Relaxed structures: C2/m MgV2O6(001) on Fm-3m CaF2(111)

4 cells of MgV2O6(001) on 5 of CaF2(111), with [010] along [1-21]; the film is strained by +3.8% and −4.2% in the plane and +0.9% along its normal. The learned potential PET-MAD placed the film on the substrate, for up to three pairs of terminations. DFT then relaxed up to 6 Å on each side of the interface, with the rest of the substrate held and the rest of the film rigid, and the same atoms of each slab alone.

The interface (30 Ca, 60 F, 12 Mg, 72 O and 24 V atoms), relaxed in r2SCAN+rVV10:
198
Lattice="0 6.6465 0 -9.5934 -3.3233 0 0 0 50.4" pbc="T T F"
F -9.589 -3.321 6.635
F -7.67 0.002 6.635
F -3.833 0.002 6.635
F -5.752 3.325 6.635
F -1.914 3.325 6.635
Ca -7.673 -2.217 7.444
Ca -9.591 1.106 7.444
Ca -5.754 1.106 7.444
Ca -1.917 1.106 7.444
Ca -3.835 4.429 7.444
F -9.589 -1.108 8.234
F -5.752 -1.108 8.234
F -7.67 2.216 8.234
F -3.833 2.216 8.234
F -1.914 5.539 8.234
F -7.674 -2.216 9.776
F -5.756 1.107 9.776
F -1.918 1.107 9.776
F -3.837 4.43 9.776
F 0 4.43 9.776
Ca -5.76 -1.108 10.56
Ca -7.678 2.215 10.56
Ca -3.841 2.215 10.56
Ca -0.004 2.215 10.56
Ca -1.922 5.538 10.56
F -7.675 -0.002 11.349
F -3.837 -0.002 11.349
F -5.756 3.322 11.349
F -1.919 3.322 11.349
F 0 6.645 11.349
F -5.756 -1.108 12.92
F -7.675 2.215 12.92
F -3.837 2.216 12.92
F 0 2.215 12.92
F -1.919 5.539 12.92
Ca -7.675 0 13.703
Ca -3.837 0 13.703
Ca 0 0 13.703
Ca -5.756 3.323 13.703
Ca -1.919 3.323 13.703
F -7.675 -2.216 14.487
F -5.756 1.108 14.487
F -1.919 1.108 14.487
F -3.837 4.431 14.487
F 0 4.431 14.487
F -7.675 0 16.053
F -3.837 0 16.053
F 0 0 16.053
F -5.756 3.323 16.053
F -1.919 3.323 16.053
Ca -7.675 -2.216 16.836
Ca -5.756 1.108 16.836
Ca -1.919 1.108 16.836
Ca -3.837 4.431 16.836
Ca 0 4.431 16.836
F -5.756 -1.108 17.62
F -7.675 2.215 17.62
F -3.837 2.216 17.62
F 0 2.215 17.62
F -1.919 5.539 17.62
F -7.677 -2.219 19.187
F -5.745 1.102 19.175
F -1.927 1.12 19.204
F -3.827 4.426 19.189
F -0.021 4.438 19.172
Ca -7.682 2.206 19.933
Ca -9.579 -1.096 19.981
Ca -5.783 -1.11 19.983
Ca -3.82 2.202 19.967
Ca -1.938 5.559 19.972
F -7.693 0.026 20.72
F -0.012 0 20.734
F -5.715 3.297 20.719
F -3.901 -0.035 20.788
F -1.885 3.372 20.792
F -7.677 2.214 22.217
F -9.47 -1.159 22.337
F -5.975 -1.178 22.337
F -3.74 2.144 22.313
F -1.938 5.728 22.351
Ca -5.703 3.231 22.994
Ca -9.584 3.314 23.064
Ca -1.93 3.458 23.099
Ca -3.908 -0.013 23.159
Ca -7.71 0.085 23.153
F -3.937 4.469 23.597
F -5.74 1.096 23.802
F -0.043 4.487 23.774
F -1.706 1.466 24.106
F -7.613 3.882 24.13
O -2.526 3.493 25.545
O -7.565 -0.961 25.587
O -2.852 -0.026 25.563
O -7.556 2.035 25.72
V -2.346 1.757 26.147
V -7.291 3.822 26.142
V -2.412 5.107 26.371
V -7.199 0.487 26.5
O -5.72 3.797 26.579
O -0.856 1.737 26.774
O -0.86 5.285 26.841
O -5.615 0.384 26.89
O -3.377 1.871 27.472
O -8.169 3.813 27.566
O -3.386 5.118 27.74
O -8.18 0.385 27.872
Mg -4.541 3.551 28.375
Mg -9.28 -1.294 28.469
Mg -4.435 0.225 28.454
Mg -9.277 2.022 28.475
O -5.646 -1.4 29.184
O -0.798 0.318 29.206
O -5.613 1.973 29.182
O -0.876 3.619 29.187
O -3.311 0.307 30.117
O -8.115 2.007 30.141
O -3.357 3.592 30.115
O -8.137 -1.371 30.157
V -6.543 -1.368 30.595
V -1.726 0.301 30.6
V -6.526 1.962 30.593
V -1.777 3.62 30.594
O -6.318 0.299 31.28
O -1.522 1.96 31.28
O -6.318 3.622 31.28
O -1.522 5.284 31.28
O -9.508 -3.011 31.876
O -4.711 -1.35 31.876
O -9.508 0.312 31.876
O -4.711 1.973 31.876
V -9.274 -1.349 32.532
V -4.478 0.312 32.532
V -9.274 1.974 32.532
V -4.478 3.635 32.532
O -7.681 -1.423 32.972
O -2.885 0.238 32.972
O -7.681 1.9 32.972
O -2.885 3.562 32.972
O -5.358 0.345 33.964
O -0.561 2.007 33.964
O -5.358 3.668 33.964
O -0.561 5.33 33.964
Mg -6.531 -1.356 34.646
Mg -1.735 0.305 34.646
Mg -6.531 1.967 34.646
Mg -1.735 3.629 34.646
O -7.71 0.263 35.324
O -2.914 1.924 35.324
O -7.71 3.586 35.324
O -2.914 5.248 35.324
O -5.387 -1.292 36.323
O -0.59 0.37 36.323
O -5.387 2.031 36.323
O -0.59 3.693 36.323
V -8.587 0.297 36.755
V -3.79 1.959 36.755
V -8.587 3.621 36.755
V -3.79 5.282 36.755
O -8.355 -1.363 37.412
O -3.559 0.299 37.412
O -8.355 1.96 37.412
O -3.559 3.622 37.412
O -6.748 0.312 38.008
O -1.951 1.974 38.008
O -6.748 3.635 38.008
O -1.951 5.297 38.008
V -6.534 -1.35 38.692
V -1.737 0.312 38.692
V -6.534 1.973 38.692
V -1.737 3.635 38.692
O -4.952 -1.356 39.169
O -0.155 0.306 39.169
O -4.952 1.967 39.169
O -0.155 3.629 39.169
O -7.449 -1.352 40.09
O -2.653 0.31 40.09
O -7.449 1.971 40.09
O -2.653 3.633 40.09
Mg -8.583 0.309 40.849
Mg -3.786 1.971 40.849
Mg -8.583 3.632 40.849
Mg -3.786 5.294 40.849
O -4.838 0.308 41.66
O -0.042 1.97 41.66
O -4.838 3.631 41.66
O -0.042 5.293 41.66
O -7.37 0.307 42.476
O -2.573 1.969 42.476
O -7.37 3.631 42.476
O -2.573 5.292 42.476
V -5.836 0.308 43.009
V -1.039 1.97 43.009
V -5.836 3.632 43.009
V -1.039 5.293 43.009
O -5.598 -1.352 43.74
O -0.801 0.309 43.74
O -5.598 1.971 43.74
O -0.801 3.632 43.74

The strained slab of C2/m MgV2O6(001) alone (12 Mg, 72 O and 24 V atoms), relaxed in r2SCAN+rVV10:
108
Lattice="0 6.6465 0 -9.5934 -3.3233 0 0 0 32" pbc="T T F"
O -7.484 -1.359 6.909
O -2.687 0.302 6.909
O -7.484 1.964 6.909
O -2.687 3.625 6.909
V -7.236 0.302 7.636
V -2.439 1.964 7.636
V -7.236 3.625 7.636
V -2.439 5.287 7.636
O -5.696 0.302 8.158
O -0.9 1.964 8.158
O -5.697 3.625 8.158
O -0.9 5.287 8.158
O -8.213 0.302 9
O -3.417 1.964 9
O -8.213 3.626 9
O -3.417 5.287 9
Mg -9.289 -1.36 9.797
Mg -4.492 0.302 9.797
Mg -9.289 1.964 9.797
Mg -4.492 3.625 9.797
O -5.626 -1.36 10.55
O -0.83 0.302 10.55
O -5.626 1.963 10.55
O -0.83 3.625 10.55
O -8.129 -1.356 11.476
O -3.332 0.306 11.475
O -8.129 1.967 11.476
O -3.332 3.629 11.475
V -6.544 -1.36 11.949
V -1.748 0.302 11.949
V -6.544 1.963 11.95
V -1.748 3.625 11.949
O -6.324 0.302 12.636
O -1.528 1.964 12.636
O -6.324 3.625 12.636
O -1.528 5.287 12.636
O -9.514 -3.008 13.231
O -4.717 -1.347 13.231
O -9.514 0.315 13.231
O -4.717 1.977 13.231
V -9.28 -1.346 13.888
V -4.484 0.315 13.888
V -9.28 1.977 13.888
V -4.484 3.639 13.888
O -7.687 -1.42 14.327
O -2.89 0.241 14.327
O -7.687 1.903 14.327
O -2.89 3.565 14.327
O -5.364 0.348 15.319
O -0.567 2.01 15.319
O -5.364 3.671 15.319
O -0.567 5.333 15.319
Mg -6.537 -1.353 16.001
Mg -1.74 0.309 16.001
Mg -6.537 1.97 16.001
Mg -1.74 3.632 16.001
O -7.716 0.266 16.679
O -2.92 1.927 16.679
O -7.716 3.589 16.679
O -2.92 5.251 16.679
O -5.393 -1.289 17.678
O -0.596 0.373 17.678
O -5.393 2.035 17.678
O -0.596 3.696 17.678
V -8.593 0.301 18.111
V -3.796 1.962 18.111
V -8.593 3.624 18.111
V -3.796 5.285 18.111
O -8.361 -1.36 18.768
O -3.565 0.302 18.768
O -8.361 1.963 18.768
O -3.565 3.625 18.768
O -6.754 0.315 19.363
O -1.957 1.977 19.363
O -6.754 3.638 19.363
O -1.957 5.3 19.363
V -6.54 -1.347 20.047
V -1.743 0.315 20.047
V -6.54 1.976 20.047
V -1.743 3.638 20.047
O -4.958 -1.353 20.525
O -0.161 0.309 20.525
O -4.958 1.971 20.525
O -0.161 3.632 20.525
O -7.455 -1.349 21.445
O -2.659 0.313 21.445
O -7.455 1.975 21.445
O -2.659 3.636 21.445
Mg -8.588 0.312 22.205
Mg -3.792 1.974 22.205
Mg -8.588 3.635 22.205
Mg -3.792 5.297 22.205
O -4.844 0.311 23.015
O -0.047 1.973 23.015
O -4.844 3.634 23.015
O -0.047 5.296 23.015
O -7.376 0.311 23.832
O -2.579 1.972 23.832
O -7.376 3.634 23.832
O -2.579 5.295 23.832
V -5.842 0.312 24.364
V -1.045 1.973 24.364
V -5.842 3.635 24.364
V -1.045 5.296 24.364
O -5.604 -1.349 25.096
O -0.807 0.312 25.096
O -5.604 1.974 25.096
O -0.807 3.636 25.096
